Relaxed point defects in GaAlCu2Te4 (Pmn21)

Each is one defect in a periodic cell, named by the atoms that it adds and removes. Nearby atoms may have rearranged, and its site needn't be the most stable one. Unless it was free, the lattice is the bulk crystal's, which may come from another functional.

One interstitial H atom (Al6Cu12Ga6HTe24, charge +1), loosely relaxed in HSE06:
49
Lattice="0 7.3339 -6.9872 8.4165 0 -6.9872 -8.4165 -7.3339 -6.9872" pbc="T T T"
H 1.756 1.277 -18.465
Te -0.094 1.232 -18.39
Al -0.019 -1.25 -17.424
Cu 2.106 2.458 -17.401
Te -4.221 -1.289 -14.828
Te -0.007 -1.29 -14.817
Te 2.082 2.483 -14.836
Ga -0.041 -6.171 -14.121
Al -4.225 1.161 -14.006
Ga -0.022 1.164 -13.961
Al 4.204 1.163 -13.969
Cu -2.119 -2.413 -13.933
Cu 2.095 -2.417 -13.916
Cu 6.298 4.921 -13.929
Te -4.157 -6.047 -11.358
Te -6.309 -2.469 -11.357
Te -2.104 -2.422 -11.366
Te -4.199 1.293 -11.359
Te 4.178 1.296 -11.353
Te 2.098 4.861 -11.356
Te 6.293 4.854 -11.36
Te 2.086 -2.45 -11.348
Te -0.035 1.303 -11.34
Cu -6.291 -4.909 -10.461
Al -0.009 -1.13 -10.451
Ga 4.211 -1.139 -10.457
Cu 6.299 2.418 -10.466
Ga 4.191 6.177 -10.467
Cu -2.153 -4.79 -10.397
Ga -4.221 -1.158 -10.435
Cu 2.075 2.435 -10.443
Cu -2.103 2.484 -10.415
Te -6.327 -4.838 -7.875
Te -2.13 2.488 -7.855
Te 2.08 2.489 -7.871
Te 6.262 2.503 -7.891
Te -0.009 6.022 -7.867
Te -2.125 -4.84 -7.843
Te -4.217 -1.291 -7.823
Te -0.008 -1.283 -7.84
Te 4.198 -1.284 -7.837
Ga -0.015 1.171 -6.985
Al 4.18 1.168 -7.001
Cu -2.108 -2.408 -6.931
Cu 2.095 -2.408 -6.936
Cu 2.095 4.913 -6.94
Te -2.11 -2.454 -4.37
Te 0.009 1.296 -4.357
Al -0.003 -1.151 -3.505

One interstitial H atom (Al6Cu12Ga6HTe24, charge -1), relaxed in HSE06:
49
Lattice="0 7.3339 -6.9872 8.4165 0 -6.9872 -8.4165 -7.3339 -6.9872" pbc="T T T"
Te -0.045 1.342 -18.279
Al 0.009 -1.115 -17.458
Cu 2.089 2.42 -17.396
Te -4.172 -1.394 -14.859
Te -0.015 -1.258 -14.837
Te 2.062 2.485 -14.823
Ga -0.125 1.213 -14.005
Al 4.195 1.194 -13.98
Cu -2.062 -2.525 -13.931
Cu 2.111 -2.298 -13.914
Cu 6.325 4.911 -13.911
Ga 0.509 -6.324 -13.839
Al -4.775 0.935 -13.817
H -6.286 0.252 -13.257
Te -4.21 -6.045 -11.385
Te 2.11 -2.473 -11.351
Te -6.306 -2.374 -11.446
Te 0.007 1.27 -11.356
Te 4.24 1.302 -11.354
Te 2.119 4.86 -11.363
Te -2.123 -2.47 -11.345
Te -4.177 1.367 -11.299
Te 6.338 4.864 -11.345
Cu -6.318 -4.821 -10.594
Al -0.012 -1.168 -10.481
Ga -4.212 -1.087 -10.476
Ga 4.22 -1.146 -10.471
Cu 2.108 2.418 -10.474
Ga 4.223 6.188 -10.47
Cu 6.321 2.446 -10.357
Cu -2.048 2.478 -10.435
Cu -2.164 -4.874 -10.337
Te -6.302 -4.64 -8.036
Te -0.038 -1.356 -7.858
Te 2.114 2.36 -7.9
Te -2.099 2.487 -7.862
Te 0.023 5.992 -7.883
Te -2.344 -5.001 -7.779
Te -4.178 -1.254 -7.844
Te 4.222 -1.304 -7.846
Te 6.468 2.363 -7.796
Cu 2.12 4.782 -7.066
Cu -2.141 -2.559 -6.976
Ga -0.01 1.103 -7
Al 4.31 1.169 -7.023
Cu 2.104 -2.41 -6.946
Te -2.078 -2.45 -4.387
Te -0.013 1.297 -4.379
Al 0.023 -1.143 -3.501
